Relaxed structures from a DFT study of NH adsorbed on Hf/N-terminated HfN(100)

They can include metastable forms and reference structures, such as a clean host or a free molecule. Learned potentials proposed many of the starting structures, and made any amorphous part.

A slab (HHf40N41), relaxed in rev-vdW-DF2 with the first 40 atoms held:
82
Lattice="10.1277 0 0 0 10.1277 0 0 0 22.5" pbc="T T F"
N 0.01 0 6
Hf 5.074 0 6
N 3.048 1.013 6
Hf 8.112 1.013 6
Hf 1.023 2.026 6
N 6.087 2.026 6
Hf 4.061 3.038 6
N 9.125 3.038 6
N 2.035 4.051 6
Hf 7.099 4.051 6
Hf 0.01 5.064 6
N 5.074 5.064 6
Hf 3.048 6.077 6
N 8.112 6.077 6
N 1.023 7.089 6
Hf 6.087 7.089 6
N 4.061 8.102 6
Hf 9.125 8.102 6
Hf 2.035 9.115 6
N 7.099 9.115 6
Hf 0.01 0 8.265
N 5.074 0 8.265
Hf 3.048 1.013 8.265
N 8.112 1.013 8.265
N 1.023 2.026 8.265
Hf 6.087 2.026 8.265
N 4.061 3.038 8.265
Hf 9.125 3.038 8.265
Hf 2.035 4.051 8.265
N 7.099 4.051 8.265
N 0.01 5.064 8.265
Hf 5.074 5.064 8.265
N 3.048 6.077 8.265
Hf 8.112 6.077 8.265
Hf 1.023 7.089 8.265
N 6.087 7.089 8.265
Hf 4.061 8.102 8.265
N 9.125 8.102 8.265
N 2.035 9.115 8.265
Hf 7.099 9.115 8.265
N 0.022 0.007 10.545
Hf 8.132 1.015 10.527
Hf 1.037 2.055 10.539
Hf 4.053 3.072 10.517
Hf 7.081 4.065 10.542
Hf 0.028 5.049 10.54
Hf 3.058 6.042 10.499
Hf 6.071 7.061 10.537
Hf 9.105 8.103 10.53
Hf 2.025 9.117 10.508
N 7.088 9.107 10.546
Hf 5.084 10.124 10.507
N 3.053 1.014 10.555
N 6.092 2.023 10.557
N 9.12 3.04 10.574
N 2.04 4.057 10.629
N 5.069 5.059 10.628
N 8.117 6.077 10.574
N 1.018 7.09 10.556
N 4.056 8.098 10.554
Hf 3.05 0.99 12.692
Hf 6.109 1.994 12.697
N 4.116 2.881 12.675
Hf 9.146 3.034 12.727
Hf 8.095 6.083 12.728
N 3.002 6.205 12.652
Hf 1.004 7.118 12.694
Hf 4.056 8.117 12.69
Hf 7.113 9.116 12.701
Hf 10.125 10.121 12.7
N 2.033 9.115 12.838
N 5.079 10.121 12.836
N 8.126 1.017 12.862
N 1.052 2.053 12.856
N 7.074 4.053 12.859
N 0.025 5.064 12.857
N 6.063 7.071 12.851
N 9.115 8.096 12.865
Hf 2.127 4.103 12.977
Hf 4.973 5.041 12.977
N 3.541 4.599 14.517
H 3.811 3.788 15.101

A slab (HHf40N41), relaxed in rev-vdW-DF2 with the first 40 atoms held:
82
Lattice="10.1277 0 0 0 10.1277 0 0 0 22.5" pbc="T T F"
N 0.01 0 6
Hf 5.074 0 6
N 3.048 1.013 6
Hf 8.112 1.013 6
Hf 1.023 2.026 6
N 6.087 2.026 6
Hf 4.061 3.038 6
N 9.125 3.038 6
N 2.035 4.051 6
Hf 7.099 4.051 6
Hf 0.01 5.064 6
N 5.074 5.064 6
Hf 3.048 6.077 6
N 8.112 6.077 6
N 1.023 7.089 6
Hf 6.087 7.089 6
N 4.061 8.102 6
Hf 9.125 8.102 6
Hf 2.035 9.115 6
N 7.099 9.115 6
Hf 0.01 0 8.265
N 5.074 0 8.265
Hf 3.048 1.013 8.265
N 8.112 1.013 8.265
N 1.023 2.026 8.265
Hf 6.087 2.026 8.265
N 4.061 3.038 8.265
Hf 9.125 3.038 8.265
Hf 2.035 4.051 8.265
N 7.099 4.051 8.265
N 0.01 5.064 8.265
Hf 5.074 5.064 8.265
N 3.048 6.077 8.265
Hf 8.112 6.077 8.265
Hf 1.023 7.089 8.265
N 6.087 7.089 8.265
Hf 4.061 8.102 8.265
N 9.125 8.102 8.265
N 2.035 9.115 8.265
Hf 7.099 9.115 8.265
Hf 5.074 0 10.527
Hf 8.148 0.993 10.524
Hf 1.003 1.99 10.524
Hf 4.054 3.041 10.527
Hf 7.096 4.044 10.527
Hf 0.01 5.064 10.527
N 5.074 5.064 10.543
Hf 3.051 6.084 10.527
Hf 6.094 7.087 10.527
Hf 9.145 8.138 10.524
Hf 2 9.135 10.524
N 0.01 0 10.563
N 3.045 1.013 10.566
N 6.095 2.019 10.566
N 9.125 3.035 10.566
N 2.029 4.043 10.566
N 8.119 6.085 10.566
N 1.023 7.092 10.566
N 4.053 8.109 10.566
N 7.102 9.115 10.566
Hf 3.05 1.016 12.716
Hf 6.076 2.033 12.71
Hf 9.121 3.04 12.716
Hf 2.043 4.062 12.71
Hf 5.074 5.064 12.707
Hf 8.105 6.066 12.709
Hf 1.026 7.088 12.716
Hf 4.072 8.095 12.71
Hf 7.099 9.111 12.716
N 5.074 0 12.849
N 8.094 1.023 12.783
N 1.033 2.043 12.783
N 0.01 5.064 12.849
N 9.114 8.084 12.783
N 2.054 9.105 12.783
N 4.051 3.038 12.856
N 7.1 4.041 12.856
N 3.048 6.087 12.856
N 6.097 7.09 12.856
Hf 0.01 0 13.259
N 0.01 0 15.123
H 0.01 0 16.14
